Relaxed structures from a DFT study of interstitial H in amorphous In-Ga-Zn oxide (In:Ga:Zn = 4:1:1)

They can include metastable forms and reference structures, such as a clean host or a free molecule. Learned potentials proposed many of the starting structures, and made any amorphous part.

A periodic cell (Ga12In48O102Zn12), relaxed in r2SCAN:
174
Lattice="13.1759 0 0 0 13.1759 0 0 0 13.1759" pbc="T T T"
In 7.974 10.441 0.013
O 1.592 6.611 0.213
In 10.728 12.498 0.162
O 4.014 11.393 0.263
O 2.605 1.492 0.4
O 0.93 9.271 0.381
O 6.308 8.943 0.538
In 7.59 7.271 0.647
O 5.073 0.823 0.75
O 9.14 5.89 0.69
O 11.804 1.136 0.768
O 11.873 10.904 0.798
O 1.285 12.411 0.816
O 12.016 4.736 0.971
O 12.188 7.278 1.04
In 11.019 8.978 1.002
O 6.574 11.608 1.12
O 7.941 1.35 1.154
O 8.966 9.006 1.187
Ga 0.46 10.869 1.291
O 0.897 3.03 1.351
O 9.196 11.863 1.383
O 3.342 9.221 1.544
In 3.263 12.901 1.549
O 4.273 3.441 1.592
O 3.776 6.474 1.839
In 5.152 10.19 1.853
In 6.006 2.239 1.987
Ga 2.584 2.65 2.021
In 2.042 7.766 2.033
In 12.146 2.924 2.194
Zn 7.555 12.839 2.25
Ga 12.312 5.992 2.439
Zn 8.984 2.224 2.513
In 8.889 5.211 2.652
O 7.303 6.613 2.695
O 7.422 3.547 2.843
O 10.231 3.575 2.858
O 11.113 9.383 3.091
O 0.935 10.58 3.059
In 9.477 10.726 3.139
O 3.073 1.187 3.163
In 4.215 5.06 3.167
O 0.695 6.791 3.186
O 4.036 11.617 3.193
O 10.69 6.323 3.408
O 2.452 3.877 3.515
O 6.261 0.811 3.592
O 9.246 0.776 3.698
O 12.302 1.568 3.724
O 12.657 4.499 3.724
O 5.941 9.137 3.677
O 7.774 11.591 3.948
Ga 7.206 7.768 4.066
O 11.011 11.864 4.075
Zn 2.478 10.794 4.259
Ga 10.946 0.478 4.351
O 8.596 8.98 4.399
In 12.542 10.507 4.376
Zn 10.794 4.54 4.64
In 1.255 5.358 4.61
In 10.452 8.009 4.574
Zn 4.394 8.755 4.642
O 5.174 4.113 4.677
In 4.603 13.047 4.688
O 2.576 8.886 4.823
In 7.155 3.604 4.931
O 8.822 4.955 4.912
In 2.627 2.339 4.966
O 3.345 6.118 5.101
In 7.82 0.281 5.158
In 6.917 10.383 5.404
O 12.185 8.722 5.49
In 12.776 2.464 5.628
O 1.145 1.082 5.67
O 6.854 7.108 5.766
O 4.254 1.567 5.937
O 3.077 11.813 5.877
O 11.1 1.298 6.006
O 1.349 3.728 6.003
O 6.152 12.327 6.019
O 7.781 2.099 6.143
O 0.021 11.411 6.136
O 11.696 4.157 6.319
O 5.162 9.536 6.323
In 4.727 5.144 6.505
O 0.927 6.426 6.481
O 10.063 7.247 6.596
In 2.598 7.689 6.579
O 9.034 12.719 6.689
In 8.36 5.828 6.795
O 6.676 4.495 6.984
In 1.439 12.747 6.978
In 12.326 7.394 7.062
O 10.269 10.108 7.217
O 7.775 9.707 7.288
Zn 12.161 10.327 7.256
Zn 3.813 10.619 7.34
Zn 1.604 4.719 7.612
O 4.451 6.95 7.563
In 6.205 8.154 7.602
Ga 4.039 1.931 7.743
Ga 9.316 8.593 7.709
In 10.408 0.794 7.826
Ga 8.986 11.323 7.845
O 3.682 3.792 7.854
Zn 6.077 12.758 7.907
Ga 11.156 4.438 8.022
In 7.499 2.833 8.073
O 9.296 4.393 8.063
O 2.724 9.09 8.206
O 2.703 0.894 8.412
O 5.778 1.489 8.391
O 12.825 8.91 8.379
O 11.983 6.011 8.54
O 7.967 7.158 8.474
O 12.433 0.935 8.564
O 4.599 11.725 8.75
O 1.119 11.802 8.806
O 2.204 6.224 8.97
O 7.569 11.9 9.035
O 8.991 1.624 9.149
O 10.35 12.118 9.067
O 1.149 3.982 9.417
O 11.384 3.384 9.511
O 9.808 8.58 9.52
O 5.563 8.79 9.55
In 3.683 7.65 9.586
In 1.078 9.794 9.641
Zn 6.019 10.755 9.692
In 0.035 2.344 9.929
In 0.327 6.273 9.899
In 3.17 4.376 9.989
In 2.831 12.65 10.017
In 12.495 12.574 9.975
O 7.336 3.687 10.05
In 9.426 3.714 10.23
Ga 8.785 7.197 10.229
Zn 5.77 1.466 10.328
O 4.542 5.875 10.479
In 8.935 12.935 10.466
O 4.67 3.081 10.716
In 10.785 9.799 10.827
O 12.576 10.709 10.753
O 9.667 5.733 10.899
O 0.946 8.041 10.886
O 2.548 10.727 10.863
O 0.915 0.542 10.954
O 4.367 0.383 11.199
In 6.112 4.695 11.347
O 10.884 0.316 11.454
O 7.257 0.647 11.506
O 6.404 10.707 11.588
O 7.905 7.942 11.651
In 5.888 8.505 11.672
O 12.741 5.871 11.769
O 3.799 8.155 11.784
O 9.46 11.166 11.817
O 12.94 2.817 11.984
O 11.317 8.271 12.15
O 9.393 2.863 12.163
O 2.763 4.356 12.217
Zn 11.132 2.127 12.334
In 5.6 12.457 12.533
Ga 7.804 2.067 12.637
In 4.193 2.399 12.633
Ga 0.173 7.717 12.591
In 10.833 6.033 12.694
O 5.918 6.266 12.739
In 2.819 9.841 12.688
O 6.34 3.161 12.871
In 3.721 6.238 12.885
In 0.642 1.059 13.03
In 0.73 4.535 12.993

A periodic cell (Ga12HIn48O102Zn12, charge +1), relaxed in r2SCAN:
175
Lattice="13.1759 0 0 0 13.1759 0 0 0 13.1759" pbc="T T T"
In 7.991 10.343 0.034
O 1.564 6.583 0.069
In 10.712 12.531 0.142
O 2.645 1.463 0.402
O 1.005 9.264 0.432
O 4.069 11.296 0.375
O 6.265 8.841 0.537
In 7.571 7.166 0.601
O 11.882 10.877 0.611
O 9.127 5.782 0.661
O 5.121 0.742 0.783
O 11.814 1.149 0.75
O 1.3 12.401 0.841
O 12.058 4.809 0.953
O 8.949 8.816 1.039
O 12.206 7.38 1.115
In 10.959 9.027 1.131
O 6.608 11.485 1.143
O 8.005 1.264 1.163
O 0.914 3.029 1.269
Ga 0.415 10.875 1.275
O 9.258 11.832 1.405
O 4.329 3.409 1.529
O 3.834 6.407 1.591
In 3.29 12.904 1.564
In 2.104 7.604 1.837
O 3.266 9.279 1.897
In 5.233 10.053 1.946
In 6.044 2.204 1.961
Ga 2.608 2.691 1.986
In 12.195 2.99 2.171
Zn 7.462 12.774 2.232
Ga 12.342 6.042 2.461
Zn 9.059 2.094 2.557
In 8.871 5.147 2.629
O 7.182 6.468 2.655
O 7.49 3.431 2.84
O 10.26 3.521 2.848
In 4.364 5.093 3.028
O 0.768 6.833 3.135
O 0.748 10.594 3.053
O 3.09 1.234 3.157
O 10.986 9.63 3.204
O 4.062 11.648 3.218
O 2.529 3.956 3.447
O 10.665 6.36 3.357
In 9.77 11.331 3.356
Zn 2.601 10.32 3.463
O 6.326 0.752 3.578
O 9.456 0.598 3.718
O 12.714 4.558 3.742
O 12.439 1.699 3.756
O 5.725 8.983 3.792
O 7.829 11.543 3.977
Ga 7.031 7.619 4.05
Ga 11.132 0.673 4.528
In 10.315 8.076 4.501
O 8.391 8.804 4.459
O 11.39 12.04 4.456
O 5.164 4.057 4.614
Zn 10.793 4.599 4.578
In 1.488 5.528 4.562
In 12.629 10.381 4.627
O 3.653 6.349 4.749
In 4.634 13.033 4.705
In 2.696 2.399 4.937
In 7.143 3.541 4.913
O 8.826 4.903 4.869
Zn 4.229 8.238 5.061
O 2.588 9.288 5.081
In 7.855 0.21 5.163
O 12.245 8.404 5.339
In 6.873 10.237 5.336
In 12.898 2.779 5.553
H 2.716 11.178 5.675
O 1.143 1.207 5.774
O 6.693 6.909 5.754
O 4.258 1.527 5.937
O 1.5 3.893 5.938
O 6.173 12.25 6.01
O 11.141 1.715 6.069
O 7.813 2.028 6.095
O 3.115 11.912 6.181
O 11.784 4.556 6.3
In 4.825 5.262 6.385
O 1.086 6.557 6.403
O 5.177 9.461 6.408
O 9.999 7.21 6.518
O 0.334 10.777 6.506
O 9.233 12.723 6.592
In 1.436 8.699 6.663
In 8.349 5.764 6.757
In 12.183 6.886 6.783
O 6.708 4.403 6.925
O 10.368 10.05 7.222
In 1.339 12.937 7.177
O 7.847 9.675 7.264
Zn 3.978 10.551 7.519
Zn 1.728 4.907 7.593
O 4.582 6.858 7.648
In 6.257 8.099 7.634
Ga 4.065 2.004 7.733
Ga 9.347 8.55 7.693
In 10.501 0.879 7.823
O 3.782 3.863 7.779
Zn 12.151 10.148 7.832
Ga 9.071 11.331 7.761
Zn 6.08 12.735 7.891
In 7.498 2.774 8.027
O 9.301 4.313 8.024
Ga 11.151 4.354 8.019
O 13.13 8.42 8.195
O 2.725 9.183 8.329
O 12.615 0.76 8.419
O 5.788 1.459 8.381
O 8.002 7.094 8.445
O 2.758 0.962 8.482
O 11.855 5.949 8.601
O 4.676 11.74 8.876
O 1.246 11.841 8.913
O 7.624 11.87 8.954
O 10.357 12.2 9.002
O 8.974 1.58 9.113
O 1.267 3.751 9.155
O 2.087 6.188 9.159
O 11.359 3.086 9.324
In 3.698 7.542 9.43
O 9.905 8.46 9.489
O 5.559 8.785 9.553
In 1.239 9.877 9.737
Zn 6.145 10.715 9.702
In 0.121 2.265 9.837
In 0.162 6.71 9.785
O 12.319 10.494 9.924
O 7.341 3.613 10.014
In 3.112 4.297 9.965
In 12.474 12.55 9.996
In 2.92 12.702 10.062
In 9.43 3.628 10.187
Ga 8.805 7.116 10.191
Zn 5.825 1.454 10.324
In 8.929 12.92 10.402
O 4.46 5.828 10.54
O 4.685 3.055 10.693
O 9.656 5.641 10.886
In 10.665 9.735 10.903
O 0.863 0.498 10.988
O 0.857 8.261 10.979
O 2.498 10.888 11.052
O 4.426 0.394 11.271
In 6.129 4.627 11.296
O 10.955 0.255 11.406
O 7.287 0.58 11.504
O 7.933 7.93 11.58
In 5.888 8.442 11.644
O 6.454 10.662 11.61
O 12.693 5.979 11.684
O 3.786 8.174 11.801
O 9.445 11.176 11.815
O 12.944 2.831 11.886
O 9.424 2.76 12.108
O 2.713 4.257 12.164
O 11.303 8.303 12.222
Zn 11.186 2.105 12.272
Ga 7.845 1.988 12.643
In 4.231 2.342 12.612
O 5.973 6.216 12.635
Ga 0.109 7.754 12.633
In 5.62 12.374 12.562
In 10.815 6.042 12.68
In 3.717 6.156 12.671
In 2.862 9.828 12.747
O 6.38 3.081 12.852
In 0.69 4.553 12.863
In 0.666 1.083 13.05

A periodic cell (Ga12HIn48O102Zn12, charge +1), relaxed in HSE06:
175
Lattice="13.1759 0 0 0 13.1759 0 0 0 13.1759" pbc="T T T"
In 7.983 10.343 0.019
O 1.569 6.612 0.069
In 10.722 12.525 0.155
O 2.638 1.469 0.392
O 1.03 9.299 0.409
O 4.054 11.282 0.38
O 6.268 8.83 0.53
In 7.58 7.165 0.58
O 11.886 10.882 0.631
O 9.155 5.81 0.651
O 5.112 0.729 0.787
O 11.82 1.141 0.76
O 1.295 12.417 0.849
O 12.08 4.847 0.954
O 8.958 8.826 0.99
O 12.228 7.426 1.122
In 10.956 9.04 1.126
O 6.604 11.469 1.137
O 7.99 1.271 1.163
O 0.915 3.042 1.275
Ga 0.425 10.883 1.274
O 9.264 11.841 1.409
O 4.332 3.377 1.555
O 3.823 6.36 1.594
In 3.276 12.899 1.563
In 2.131 7.589 1.835
O 3.28 9.256 1.924
In 5.232 10.034 1.936
In 6.056 2.199 1.964
Ga 2.603 2.68 1.984
In 12.221 3.036 2.199
Zn 7.461 12.765 2.224
Ga 12.353 6.083 2.457
Zn 9.062 2.105 2.553
In 8.897 5.161 2.612
O 7.253 6.506 2.643
O 7.502 3.437 2.833
O 10.271 3.538 2.817
In 4.329 5.066 3.047
O 3.024 1.213 3.141
O 0.803 6.828 3.132
O 0.753 10.598 3.053
O 10.975 9.637 3.2
O 4.056 11.66 3.212
In 9.766 11.327 3.349
O 10.671 6.39 3.352
O 2.523 3.923 3.472
Zn 2.606 10.31 3.467
O 6.324 0.745 3.567
O 9.451 0.619 3.725
O 12.706 4.61 3.731
O 12.421 1.759 3.8
O 5.747 8.989 3.788
Ga 7.06 7.635 4.044
O 7.844 11.55 3.989
O 11.388 12.047 4.421
Ga 11.129 0.676 4.517
In 10.321 8.088 4.5
O 8.409 8.825 4.465
O 5.223 4.102 4.603
Zn 10.816 4.62 4.572
In 1.462 5.498 4.564
In 12.628 10.398 4.612
In 4.657 13.025 4.691
O 3.644 6.325 4.761
In 2.606 2.329 4.919
In 7.178 3.562 4.902
O 8.847 4.911 4.863
Zn 4.248 8.22 5.057
O 2.619 9.296 5.107
In 7.86 0.216 5.162
O 12.24 8.432 5.335
In 6.89 10.239 5.339
In 12.859 2.732 5.652
O 6.732 6.927 5.747
H 2.783 11.102 5.672
O 1.094 1.153 5.805
O 4.203 1.51 5.896
O 1.456 3.851 5.933
O 6.176 12.253 5.997
O 11.12 1.658 6.091
O 7.781 2.031 6.087
O 3.142 11.862 6.168
O 11.772 4.518 6.322
In 4.834 5.238 6.38
O 1.074 6.552 6.386
O 5.213 9.444 6.407
O 10.017 7.218 6.517
O 0.343 10.787 6.482
O 9.198 12.707 6.606
In 8.36 5.774 6.745
In 1.447 8.69 6.652
In 12.195 6.918 6.778
O 6.727 4.412 6.917
In 1.409 12.859 7.142
O 10.37 10.054 7.245
O 7.859 9.679 7.266
Zn 4.004 10.51 7.528
Zn 1.733 4.855 7.595
O 4.613 6.84 7.631
In 6.276 8.087 7.63
Ga 4.066 1.996 7.697
Ga 9.357 8.551 7.697
In 10.46 0.839 7.832
O 3.777 3.85 7.755
Zn 12.162 10.166 7.819
Ga 9.051 11.316 7.775
Zn 6.081 12.731 7.89
In 7.502 2.787 8.022
O 9.292 4.341 8.032
Ga 11.133 4.4 8.046
O 13.149 8.444 8.177
O 2.723 9.159 8.329
O 2.799 0.903 8.437
O 5.786 1.469 8.365
O 8.02 7.105 8.433
O 12.521 0.815 8.503
O 11.885 5.987 8.582
O 4.683 11.722 8.87
O 1.227 11.856 8.908
O 7.612 11.867 8.966
O 10.322 12.186 9.019
O 8.97 1.595 9.108
O 1.304 3.683 9.158
O 2.077 6.165 9.153
O 11.35 3.201 9.402
In 3.708 7.504 9.392
O 9.888 8.48 9.503
O 5.553 8.759 9.546
In 1.239 9.889 9.723
Zn 6.143 10.702 9.709
In 0.174 6.726 9.788
In 0.064 2.297 9.878
O 12.322 10.52 9.929
O 7.328 3.637 10.007
In 3.096 4.287 9.992
In 12.466 12.569 10.013
In 2.928 12.698 10.044
In 9.409 3.65 10.203
Ga 8.801 7.125 10.189
Zn 5.806 1.449 10.312
In 8.918 12.916 10.411
O 4.445 5.817 10.535
O 4.661 3.046 10.719
O 9.664 5.662 10.884
In 10.678 9.743 10.9
O 0.835 0.514 11.001
O 0.847 8.282 10.964
O 2.504 10.893 11.026
O 4.425 0.373 11.268
In 6.106 4.613 11.298
O 10.928 0.24 11.431
O 7.284 0.578 11.497
O 7.897 7.907 11.567
In 5.876 8.436 11.643
O 6.434 10.656 11.62
O 12.707 5.999 11.683
O 3.792 8.172 11.818
O 9.44 11.156 11.813
O 12.931 2.842 11.918
O 9.404 2.756 12.103
O 2.694 4.293 12.168
O 11.318 8.32 12.219
Zn 11.167 2.098 12.3
Ga 7.833 1.979 12.639
In 4.243 2.311 12.627
O 5.966 6.196 12.63
Ga 0.122 7.781 12.635
In 5.6 12.36 12.571
In 10.831 6.065 12.665
In 3.719 6.159 12.674
In 2.865 9.832 12.715
O 6.364 3.064 12.842
In 0.686 4.572 12.87
In 0.658 1.092 13.054

A periodic cell (Ga12HIn48O102Zn12, charge +1), relaxed in r2SCAN:
175
Lattice="13.1759 0 0 0 13.1759 0 0 0 13.1759" pbc="T T T"
In 7.968 10.337 0.032
O 1.575 6.64 0.096
In 10.748 12.506 0.152
O 2.629 1.465 0.371
O 3.978 11.136 0.399
O 6.229 8.836 0.541
O 9.124 5.81 0.649
In 7.552 7.179 0.636
O 1.147 9.305 0.563
O 11.958 10.894 0.733
O 5.086 0.695 0.763
O 11.818 1.149 0.754
O 1.302 12.422 0.842
O 12.058 4.872 0.947
O 7.98 1.222 1.148
O 12.246 7.467 1.136
O 8.936 8.827 1.059
In 10.945 9.071 1.139
O 6.56 11.467 1.109
O 0.908 3.062 1.252
Ga 0.496 10.906 1.426
O 9.265 11.801 1.384
O 4.32 3.384 1.49
O 3.839 6.448 1.579
In 3.268 12.876 1.569
In 6.045 2.189 1.936
In 2.116 7.71 1.869
Ga 2.593 2.677 1.954
In 5.149 10.039 1.963
In 12.211 3.03 2.178
Zn 7.417 12.739 2.219
Zn 9.072 2.074 2.503
Ga 12.352 6.094 2.458
In 8.895 5.145 2.61
O 3.372 9.115 2.642
O 7.214 6.468 2.684
O 7.526 3.416 2.787
O 10.266 3.51 2.825
In 4.343 5.057 2.955
O 3.029 1.221 3.115
O 0.791 6.834 3.134
O 10.993 9.637 3.236
O 0.884 10.679 3.2
O 4.152 11.709 3.165
O 10.662 6.384 3.336
In 9.79 11.365 3.346
O 2.527 3.926 3.429
O 6.345 0.778 3.563
O 9.476 0.588 3.684
O 12.686 4.606 3.738
O 12.452 1.758 3.782
O 5.831 8.974 3.78
O 7.839 11.536 3.945
Ga 7.062 7.587 4.109
Zn 2.671 10.669 4.069
Zn 4.064 8.201 4.368
O 11.421 12.059 4.434
Ga 11.151 0.688 4.495
O 5.27 4.094 4.5
In 1.459 5.478 4.537
In 10.334 8.071 4.517
Zn 10.809 4.594 4.576
O 8.41 8.765 4.556
In 12.619 10.371 4.628
O 3.638 6.281 4.692
In 4.645 13.069 4.715
In 2.591 2.324 4.891
In 7.203 3.506 4.868
O 8.849 4.901 4.867
In 7.871 0.209 5.137
O 12.281 8.367 5.35
O 2.732 9.183 5.326
In 6.882 10.248 5.319
In 12.855 2.729 5.669
O 1.077 1.147 5.765
O 6.666 6.863 5.81
O 3.134 11.918 5.835
O 4.275 1.653 5.857
O 1.46 3.843 5.922
O 6.205 12.281 5.982
O 11.075 1.694 6.055
O 7.867 2.023 6.088
O 11.758 4.541 6.348
In 4.866 5.226 6.258
O 1.089 6.492 6.422
O 5.294 9.49 6.45
O 10.009 7.175 6.53
O 0.342 10.737 6.495
O 9.208 12.667 6.576
In 1.381 8.65 6.679
In 8.342 5.744 6.765
In 12.184 6.827 6.768
O 6.696 4.372 6.906
H 3.994 7.531 6.931
In 1.534 12.752 6.952
O 10.392 10.05 7.169
Zn 3.871 10.576 7.161
O 7.91 9.672 7.299
O 4.439 6.923 7.546
Zn 1.734 4.886 7.579
In 6.314 8.162 7.644
Ga 4.074 2.076 7.659
O 3.787 3.951 7.722
Ga 9.408 8.546 7.675
In 10.418 0.82 7.794
Zn 12.138 10.188 7.821
Ga 9.013 11.289 7.764
Zn 6.016 12.729 7.859
In 7.502 2.76 8.019
O 9.276 4.315 8.045
Ga 11.123 4.403 8.087
O 13.115 8.44 8.236
O 2.783 0.98 8.344
O 5.769 1.479 8.348
O 2.722 9.174 8.321
O 12.426 0.887 8.503
O 7.973 7.074 8.459
O 11.86 6 8.625
O 4.562 11.699 8.715
O 1.188 11.924 8.811
O 7.538 11.871 8.944
O 10.275 12.125 9.013
O 8.963 1.574 9.121
O 1.297 3.733 9.125
O 2.073 6.227 9.202
O 11.345 3.253 9.477
In 3.634 7.62 9.537
O 9.913 8.452 9.478
O 5.536 8.729 9.548
In 1.21 9.943 9.627
Zn 5.988 10.729 9.647
In 0.16 6.809 9.804
In 0.066 2.328 9.855
O 12.314 10.541 9.906
In 2.915 12.768 9.921
O 7.311 3.592 10.017
In 3.1 4.332 9.965
In 12.467 12.602 9.964
In 9.391 3.638 10.228
Ga 8.786 7.135 10.193
Zn 5.816 1.449 10.293
In 8.876 12.887 10.398
O 4.487 5.849 10.478
O 4.652 3.051 10.683
O 9.632 5.666 10.896
In 10.653 9.764 10.869
O 2.48 10.974 10.912
O 0.863 0.541 10.953
O 0.905 8.386 11.038
O 4.415 0.359 11.226
In 6.107 4.617 11.297
O 10.942 0.231 11.419
O 7.252 0.563 11.487
O 7.944 7.964 11.592
In 5.902 8.443 11.644
O 6.382 10.644 11.558
O 12.704 6.06 11.692
O 3.781 8.178 11.77
O 9.423 11.157 11.823
O 12.926 2.858 11.913
O 9.399 2.748 12.134
O 2.691 4.319 12.143
O 11.315 8.365 12.226
Zn 11.167 2.091 12.275
In 2.757 9.85 12.523
Ga 7.824 1.948 12.632
In 4.232 2.292 12.585
O 5.963 6.22 12.624
In 5.541 12.311 12.551
In 10.805 6.084 12.665
In 3.708 6.166 12.682
Ga 0.122 7.786 12.664
O 6.359 3.049 12.841
In 0.68 4.595 12.865
In 0.654 1.093 13.023

A periodic cell (Ga12HIn48O102Zn12, charge +1), relaxed in HSE06:
175
Lattice="13.1759 0 0 0 13.1759 0 0 0 13.1759" pbc="T T T"
In 7.966 10.338 0.02
O 1.573 6.665 0.096
In 10.767 12.496 0.16
O 2.624 1.472 0.359
O 3.976 11.125 0.4
O 6.227 8.824 0.535
O 9.144 5.833 0.641
In 7.556 7.177 0.617
O 1.177 9.324 0.551
O 11.965 10.889 0.74
O 5.08 0.677 0.767
O 11.827 1.135 0.754
O 12.074 4.909 0.947
O 1.302 12.432 0.857
O 8.944 8.833 1.012
In 10.941 9.078 1.142
O 6.564 11.45 1.104
O 7.967 1.23 1.153
O 12.273 7.516 1.154
O 0.904 3.066 1.252
Ga 0.508 10.905 1.422
O 9.28 11.812 1.383
O 4.326 3.353 1.514
O 3.813 6.412 1.587
In 3.26 12.872 1.571
In 6.055 2.18 1.943
Ga 2.587 2.666 1.949
In 2.117 7.707 1.863
In 5.149 10.026 1.959
In 12.232 3.07 2.203
Zn 7.415 12.729 2.217
Zn 9.072 2.081 2.509
Ga 12.359 6.128 2.457
In 8.912 5.155 2.594
O 3.383 9.093 2.641
O 7.269 6.496 2.672
O 7.533 3.419 2.786
O 10.273 3.527 2.796
In 4.307 5.03 2.966
O 2.975 1.205 3.102
O 0.815 6.829 3.136
O 10.974 9.648 3.237
O 0.88 10.663 3.198
O 4.143 11.71 3.158
O 10.664 6.407 3.333
In 9.798 11.381 3.339
O 2.514 3.902 3.441
O 6.337 0.764 3.553
O 9.479 0.604 3.698
O 12.682 4.643 3.726
O 12.431 1.807 3.816
O 5.84 8.975 3.777
O 7.861 11.541 3.958
Ga 7.074 7.594 4.104
Zn 2.672 10.65 4.068
Zn 4.066 8.18 4.36
O 11.43 12.066 4.412
Ga 11.155 0.693 4.501
O 5.304 4.13 4.493
In 1.446 5.463 4.54
In 10.33 8.079 4.516
Zn 10.82 4.612 4.57
O 8.416 8.77 4.564
In 12.615 10.374 4.619
O 3.629 6.26 4.7
In 4.652 13.055 4.712
In 2.538 2.286 4.878
In 7.222 3.532 4.861
O 8.86 4.912 4.862
In 7.872 0.216 5.138
O 12.262 8.381 5.347
In 6.902 10.246 5.316
O 2.762 9.178 5.354
In 12.837 2.705 5.73
O 1.052 1.125 5.791
O 4.233 1.639 5.826
O 6.686 6.873 5.804
O 3.146 11.909 5.83
O 1.432 3.822 5.914
O 6.209 12.283 5.97
O 11.077 1.658 6.081
O 7.831 2.031 6.075
In 4.872 5.215 6.254
O 11.75 4.526 6.358
O 1.079 6.492 6.412
O 10.019 7.185 6.535
O 5.333 9.492 6.452
O 0.354 10.725 6.472
O 9.187 12.673 6.588
In 1.398 8.643 6.684
In 8.348 5.756 6.757
In 12.191 6.845 6.763
O 6.708 4.386 6.899
H 4.014 7.523 6.923
In 1.567 12.733 6.948
Zn 3.887 10.552 7.144
O 10.393 10.059 7.203
O 7.921 9.675 7.301
O 4.459 6.919 7.534
Ga 4.075 2.071 7.631
Zn 1.744 4.856 7.579
In 6.33 8.16 7.639
O 3.786 3.941 7.695
Ga 9.413 8.55 7.686
In 10.397 0.813 7.812
Zn 12.154 10.194 7.806
Ga 9.01 11.293 7.772
Zn 6.025 12.726 7.855
In 7.498 2.774 8.011
O 9.27 4.339 8.047
Ga 11.11 4.435 8.098
O 13.13 8.451 8.227
O 2.822 0.94 8.323
O 5.769 1.488 8.337
O 2.717 9.155 8.338
O 7.985 7.084 8.448
O 12.38 0.917 8.559
O 11.89 6.016 8.611
O 4.576 11.679 8.707
O 1.191 11.929 8.803
O 7.538 11.87 8.953
O 10.26 12.143 9.019
O 8.949 1.593 9.112
O 1.324 3.682 9.128
O 2.068 6.214 9.205
O 11.332 3.304 9.498
In 3.645 7.595 9.521
O 9.899 8.462 9.496
O 5.54 8.707 9.544
In 1.208 9.951 9.625
Zn 6.004 10.711 9.645
In 0.17 6.822 9.804
In 0.032 2.353 9.886
O 12.314 10.563 9.908
In 2.952 12.739 9.89
O 7.297 3.617 10.011
In 3.081 4.328 9.996
In 12.465 12.616 9.978
In 9.372 3.645 10.228
Ga 8.781 7.132 10.188
Zn 5.812 1.452 10.286
In 8.876 12.883 10.406
O 4.477 5.834 10.474
O 4.625 3.042 10.713
O 9.639 5.67 10.887
In 10.672 9.76 10.872
O 2.47 10.981 10.909
O 0.818 0.557 10.971
O 0.883 8.401 11.028
O 4.427 0.333 11.219
In 6.081 4.604 11.302
O 10.916 0.214 11.438
O 7.262 0.562 11.481
O 7.907 7.922 11.583
In 5.893 8.438 11.643
O 6.371 10.635 11.566
O 12.708 6.075 11.69
O 3.781 8.175 11.76
O 9.42 11.131 11.814
O 12.909 2.876 11.931
O 9.386 2.743 12.122
O 2.662 4.364 12.144
O 11.319 8.365 12.233
Zn 11.153 2.08 12.293
In 2.769 9.851 12.505
Ga 7.821 1.94 12.631
In 4.252 2.246 12.598
In 10.809 6.093 12.644
O 5.944 6.197 12.629
In 5.531 12.292 12.559
In 3.703 6.172 12.69
Ga 0.123 7.799 12.666
O 6.348 3.029 12.832
In 0.67 4.611 12.87
In 0.648 1.1 13.028
